Relaxed structures: P-3m1 Ag2BaS2(10-11) on Pmn21 Cu2HgSiSe4(010)

3 cells of Ag2BaS2(10-11) on 2 of Cu2HgSiSe4(010), with [01-1-1] along [101]; the film is strained by +0.7% and −1.6% in the plane and +0.1% along its normal. The learned potential PET-MAD placed the film on the substrate, for up to three pairs of terminations. DFT then relaxed up to 6 Å on each side of the interface, with the rest of the substrate held and the rest of the film rigid, and the same atoms of each slab alone.

The strained slab of P-3m1 Ag2BaS2(10-11) alone (42 Ag, 21 Ba and 42 S atoms), relaxed in r2SCAN+rVV10:
105
Lattice="6.5741 8.0027 0 -6.5741 8.0027 0 0 0 34.56" pbc="T T F"
S -1.974 4.483 6.883
S 2.409 4.483 6.883
S 0.217 12.486 6.883
Ag 0.217 3.246 7.057
Ag -1.974 11.248 7.057
Ag 2.409 11.248 7.057
Ba -4.165 6.625 7.153
Ba 0.218 6.625 7.153
Ba 4.6 6.625 7.153
S 0.217 0.756 7.518
S -1.974 8.758 7.518
S 2.409 8.758 7.518
Ag -4.165 9.983 8.362
Ag 0.218 9.983 8.362
Ag 4.6 9.983 8.362
Ag -1.973 4.787 9.478
Ag 2.409 4.787 9.478
Ag 0.218 12.79 9.478
S -4.165 6.102 10.264
S 0.218 6.102 10.264
S 4.601 6.102 10.264
Ba 0.218 0.266 10.6
Ba -1.973 8.269 10.6
Ba 2.41 8.269 10.6
S -1.974 2.495 10.886
S -4.165 10.497 10.886
S 0.218 10.497 10.886
Ag 0.217 3.776 11.563
Ag -1.974 11.779 11.563
Ag 2.409 11.779 11.563
Ag -4.161 6.581 12.973
Ag 0.221 6.581 12.973
Ag 4.604 6.581 12.973
S -6.353 7.864 13.688
S -1.97 7.864 13.688
S 2.413 7.864 13.688
Ba -4.163 10.035 13.939
Ba 0.219 10.035 13.939
Ba 4.602 10.035 13.939
S 0.217 4.202 14.189
S -1.974 12.205 14.189
S 2.409 12.205 14.189
Ag -1.974 5.496 14.906
Ag 2.409 5.496 14.906
Ag 0.217 13.499 14.906
Ag 0.221 0.299 16.316
Ag -1.97 8.302 16.316
Ag 2.413 8.302 16.316
S -4.162 9.584 17.03
S 0.221 9.584 17.03
S 4.604 9.584 17.03
Ba 0.219 3.753 17.281
Ba -1.972 11.756 17.281
Ba 2.411 11.756 17.281
S -1.974 5.923 17.531
S 2.408 5.923 17.531
S 0.217 13.925 17.531
Ag -4.166 7.217 18.248
Ag 0.217 7.217 18.248
Ag 4.6 7.217 18.248
Ag -4.161 10.022 19.658
Ag 0.221 10.022 19.658
Ag 4.604 10.022 19.658
S 0.221 3.302 20.372
S -1.97 11.305 20.372
S 2.413 11.305 20.372
Ba -1.972 5.474 20.624
Ba 2.411 5.474 20.624
Ba 0.22 13.476 20.624
S -4.166 7.643 20.873
S 0.217 7.643 20.873
S 4.6 7.643 20.873
Ag 0.217 0.935 21.59
Ag -1.974 8.938 21.59
Ag 2.409 8.938 21.59
Ag 0.221 3.74 23
Ag -1.97 11.743 23
Ag 2.413 11.743 23
S -1.97 5.012 23.665
S 2.412 5.012 23.665
S 0.221 13.014 23.665
Ba -4.164 7.238 23.965
Ba 0.218 7.238 23.965
Ba 4.601 7.238 23.965
S 0.217 1.401 24.303
S -1.974 9.403 24.303
S 2.409 9.403 24.303
Ag -1.975 2.693 25.099
Ag -4.167 10.696 25.099
Ag 0.216 10.696 25.099
Ag -1.971 5.529 26.172
Ag 2.412 5.529 26.172
Ag 0.221 13.531 26.172
S -4.162 6.762 27.042
S 0.221 6.762 27.042
S 4.604 6.762 27.042
Ba 0.221 0.885 27.434
Ba -1.97 8.887 27.434
Ba 2.413 8.887 27.434
Ag 0.221 4.273 27.53
Ag -1.971 12.276 27.53
Ag 2.412 12.276 27.53
S -1.97 3.018 27.708
S 2.412 3.018 27.708
S 0.221 11.021 27.708
